Relaxed surfaces of Nb9Ge2S6 (P-62m)

Miller indices refer to the conventional cell with roughly a = 10.0 Å, c = 3.5 Å. A slab's termination, or an adsorbate's site, needn't be the most stable one. Unless it was free, the lattice is the bulk crystal's, which may come from another functional.

A (10-10) slab (8 Ge, 36 Nb and 24 S atoms), relaxed in PBEsol:
68
Lattice="3.5031 0 0 0 20.1349 0 0 0 32.2173" pbc="T T F"
S 0 16.906 7.195
S 1.752 12.914 7.281
Nb 0 14.536 7.706
Nb 1.752 16.53 8.908
Nb 1.752 6.484 9.548
S 1.752 8.83 9.722
Nb 1.752 13.376 9.722
S 1.752 18.74 9.699
S 0 1.298 9.788
Nb 1.752 2.969 9.928
Ge 0 4.788 10.034
S 0 11.626 9.977
Ge 0 15.198 10.321
Nb 1.752 0.318 11.322
Nb 0 7.98 11.333
Nb 1.752 10.572 11.346
Nb 0 17.846 11.279
Nb 1.752 5.494 12.005
Nb 0 2.693 12.135
Nb 0 12.871 12.204
Nb 1.752 15.518 12.18
Ge 0 0.061 13.193
Ge 0 10.091 13.205
S 0 6.556 13.395
S 0 16.654 13.499
S 1.752 3.689 13.678
Nb 1.752 8.272 13.79
S 1.752 13.758 13.783
Nb 1.752 18.366 13.771
Nb 1.752 1.441 14.501
Nb 1.752 11.489 14.483
S 0 2.059 16.109
S 1.752 7.721 16.109
Nb 0 9.525 16.109
S 0 12.062 16.109
S 1.752 17.846 16.109
Nb 0 19.652 16.109
Nb 1.752 1.441 17.716
Nb 1.752 11.489 17.734
Nb 1.752 8.272 18.428
S 1.752 13.758 18.435
Nb 1.752 18.366 18.446
S 1.752 3.689 18.539
S 0 16.654 18.718
S 0 6.556 18.822
Ge 0 0.061 19.024
Ge 0 10.091 19.012
Nb 0 12.871 20.013
Nb 1.752 15.518 20.038
Nb 0 2.693 20.082
Nb 1.752 5.494 20.212
Nb 1.752 0.318 20.896
Nb 0 7.98 20.885
Nb 1.752 10.572 20.871
Nb 0 17.846 20.938
Ge 0 15.198 21.896
Ge 0 4.788 22.183
S 0 11.626 22.24
Nb 1.752 2.969 22.289
S 0 1.298 22.43
S 1.752 8.83 22.495
Nb 1.752 13.376 22.495
S 1.752 18.74 22.518
Nb 1.752 6.484 22.669
Nb 1.752 16.53 23.309
Nb 0 14.536 24.512
S 1.752 12.914 24.937
S 0 16.906 25.023

A (10-10) slab (4 Ge, 18 Nb and 12 S atoms), relaxed in PBEsol with the first 15 atoms held:
34
Lattice="3.5031 0 0 0 10.0674 0 0 0 30.5953" pbc="T T F"
Nb 0 2.773 12.192
Nb 1.752 5.444 12.154
Ge 0 0 13.202
S 0 6.536 13.507
S 1.752 3.671 13.749
Nb 1.752 8.253 13.776
Nb 1.752 1.404 14.487
S 0 2.029 16.109
S 1.752 7.759 16.109
Nb 0 9.556 16.109
Nb 1.752 1.404 17.731
Nb 1.752 8.253 18.441
S 1.752 3.671 18.469
S 0 6.536 18.71
Ge 0 0 19.015
S 0 6.861 7.223
S 1.752 2.873 7.278
Nb 0 4.495 7.711
Nb 1.752 6.51 8.944
Nb 1.752 3.29 9.723
S 1.752 8.739 9.729
S 0 1.519 9.984
Ge 0 5.129 10.306
Nb 1.752 0.414 11.322
Nb 0 7.815 11.298
Nb 0 2.697 19.922
Nb 1.752 5.445 20.146
Nb 0 7.846 20.851
Nb 1.752 0.442 20.985
Ge 0 4.599 22.02
Nb 1.752 2.771 22.278
S 1.752 8.636 22.492
Nb 1.752 6.301 22.61
S 0 1.1 22.825

A (11-20) slab (6 Ge, 27 Nb and 18 S atoms), relaxed in PBEsol with the first 25 atoms held:
51
Lattice="3.5031 0 0 0 17.4373 0 0 0 30.4083" pbc="T T F"
S 1.752 0 11.728
Nb 0 4.802 11.681
Nb 0 12.635 11.681
S 0 8.719 12.424
S 0 2.602 12.951
Nb 1.752 7.097 13.049
Nb 1.752 10.341 13.049
S 0 14.835 12.951
Nb 1.752 3.954 14.043
Nb 1.752 13.483 14.043
Ge 0 5.812 14.453
Ge 0 11.625 14.453
Nb 0 8.719 14.964
S 1.752 2.36 15.816
S 1.752 15.077 15.816
Nb 1.752 6.386 16.267
Nb 1.752 11.051 16.267
Nb 0 3.916 16.714
Nb 0 13.521 16.714
S 1.752 8.719 16.762
S 0 0 17.457
S 0 6.117 17.985
S 0 11.32 17.985
Nb 1.752 1.622 18.083
Nb 1.752 15.815 18.083
S 0 0 6.369
Nb 1.752 1.216 7.826
Nb 1.752 16.221 7.826
Ge 0 2.622 9.094
Ge 0 14.815 9.094
Nb 1.752 4.416 9.437
Nb 1.752 13.022 9.437
Nb 0 0 9.95
S 1.752 6.378 10.757
S 1.752 11.059 10.757
Nb 1.752 2.369 11.1
Nb 1.752 15.069 11.1
Nb 1.752 4.711 19.105
Nb 1.752 12.726 19.105
Ge 0 2.823 19.529
Ge 0 14.614 19.529
Nb 0 0 20.03
S 1.752 6.307 21.01
S 1.752 11.131 21.01
Nb 1.752 2.296 21.4
Nb 0 4.685 21.436
Nb 0 12.752 21.436
Nb 1.752 15.141 21.4
S 1.752 0 21.895
S 0 2.893 23.053
S 0 14.545 23.053

A (22-41) slab (10 Ge, 45 Nb and 30 S atoms), relaxed in PBEsol with the first 34 atoms held:
85
Lattice="12.2654 0 0 -0.1297 12.2647 0 0 0 25.4571" pbc="T T F"
Nb 5.858 0.352 10.874
Nb 0.29 5.861 10.874
Nb 2.665 0.387 10.964
Nb 0.359 2.669 10.964
Ge 10.135 1.979 11.082
Ge 1.871 10.155 11.082
S 6.121 2.831 11.167
S 2.766 6.15 11.167
S 2.769 2.798 11.478
Nb 11.984 8.795 11.534
Nb 11.861 11.987 11.497
Nb 8.668 12.076 11.534
Nb 9.983 4.467 11.771
Nb 4.361 10.029 11.771
S 10.47 6.882 11.906
S 10.123 10.23 11.935
S 6.771 10.542 11.906
Nb 7.859 2.374 12.918
Nb 2.291 7.884 12.918
Nb 4.666 2.409 13.008
Nb 2.36 4.691 13.008
Ge 12.136 4.001 13.126
Ge 3.872 12.177 13.126
S 8.122 4.853 13.211
S 4.767 8.173 13.211
Nb 1.726 1.745 13.541
S 4.77 4.821 13.522
Nb 10.799 1.834 13.578
Nb 1.719 10.817 13.578
Nb 11.984 6.489 13.815
Nb 6.362 12.052 13.815
S 8.902 0.3 13.95
S 0.206 8.904 13.95
S 12.124 12.253 13.979
S 10.931 11.047 7.475
Ge 12.058 7.848 8.914
Ge 7.72 12.14 8.914
Nb 10.505 0.577 9.019
Nb 0.466 10.51 9.019
S 4.209 0.843 9.07
S 0.799 4.218 9.07
Nb 10.736 3.729 9.195
Nb 3.616 10.775 9.195
S 0.723 0.731 9.377
S 8.52 4.683 9.396
S 8.202 8.289 9.387
S 4.592 8.569 9.396
Nb 9.923 10.028 9.519
Nb 9.904 6.666 9.674
Nb 6.561 9.974 9.674
Nb 8.01 2.322 9.823
Nb 2.237 8.034 9.823
Nb 9.881 4.399 14.855
Nb 4.294 9.927 14.855
Ge 5.937 1.947 15.144
Nb 6.751 4.421 15.144
Ge 1.884 5.957 15.144
Nb 4.349 6.797 15.144
S 10.07 7.077 15.171
S 6.97 10.144 15.171
Nb 3.709 3.749 15.6
S 6.758 6.83 15.557
Nb 3.798 0.516 15.664
Nb 0.476 3.803 15.664
Nb 8.41 1.952 15.919
Nb 1.863 8.43 15.919
S 1.98 2.001 16.03
S 10.806 2.307 16.043
S 2.193 10.83 16.043
Nb 11.836 6.259 16.701
Nb 6.133 11.901 16.701
Nb 8.719 6.188 16.864
Nb 6.096 8.784 16.864
Nb 5.595 5.654 17.403
Nb 5.731 2.439 17.616
Nb 10.282 4.127 17.56
Nb 2.378 5.757 17.616
Nb 4.018 10.325 17.56
Ge 7.711 4.031 17.845
Ge 3.949 7.753 17.845
S 7.73 0.946 18.088
S 3.917 3.959 18.107
S 0.864 7.739 18.088
S 4.394 0.449 18.167
S 0.402 4.399 18.167

A (21-30) slab (8 Ge, 36 Nb and 24 S atoms), relaxed in PBEsol with the first 42 atoms held:
68
Lattice="3.5031 0 0 0 26.6359 0 0 0 30.9843" pbc="T T F"
S 1.752 24.576 11.577
Nb 1.752 13.318 11.939
Nb 0 18.171 11.943
Ge 0 15.221 11.99
S 0 6.674 12.105
S 0 0.568 12.744
Nb 1.752 20.707 12.782
Nb 0 23.217 12.754
Nb 1.752 2.279 13.051
Nb 1.752 5.552 13.433
Nb 1.752 16.127 13.663
S 1.752 18.511 13.708
Nb 1.752 25.729 13.664
S 1.752 12.088 13.981
Ge 0 3.805 14.187
S 0 21.297 14.417
Nb 0 13.786 14.569
S 1.752 7.453 14.873
Nb 0 1.048 15.239
Nb 1.752 22.831 15.234
Ge 0 24.733 15.286
S 0 16.187 15.401
Nb 0 6.094 16.049
S 0 10.081 16.039
Nb 1.752 3.584 16.077
Nb 1.752 11.791 16.346
Nb 1.752 15.065 16.729
S 1.752 1.388 17.004
Nb 1.752 8.606 16.959
Nb 1.752 25.64 16.959
S 1.752 21.6 17.276
Ge 0 13.318 17.483
S 0 4.174 17.713
Nb 0 23.299 17.864
S 1.752 16.966 18.168
Nb 1.752 5.708 18.529
Nb 0 10.561 18.534
Ge 0 7.61 18.581
S 0 25.7 18.696
Nb 0 15.607 19.345
S 0 19.593 19.334
Nb 1.752 13.097 19.373
S 1.752 19.886 7.323
S 1.752 14.91 8.245
Nb 0 21.27 8.265
S 0 23.669 8.573
S 0 17.729 9.426
Nb 0 13.986 9.648
Nb 1.752 19.468 9.769
Nb 1.752 22.762 10.076
Nb 1.752 16.217 10.354
S 1.752 2.84 10.656
S 0 11.912 10.873
Ge 0 21.019 10.93
Nb 0 4.248 11.583
Nb 1.752 21.318 19.658
Nb 1.752 24.419 19.791
Nb 1.752 8.678 19.982
Nb 1.752 18.109 20.266
S 1.752 10.946 20.351
Ge 0 22.908 20.914
S 0 13.646 21.09
Nb 1.752 15.292 21.537
Nb 0 20.057 21.824
Ge 0 17.117 22.019
Nb 1.752 22.385 22.593
Nb 1.752 18.168 23.432
S 1.752 20.418 23.729
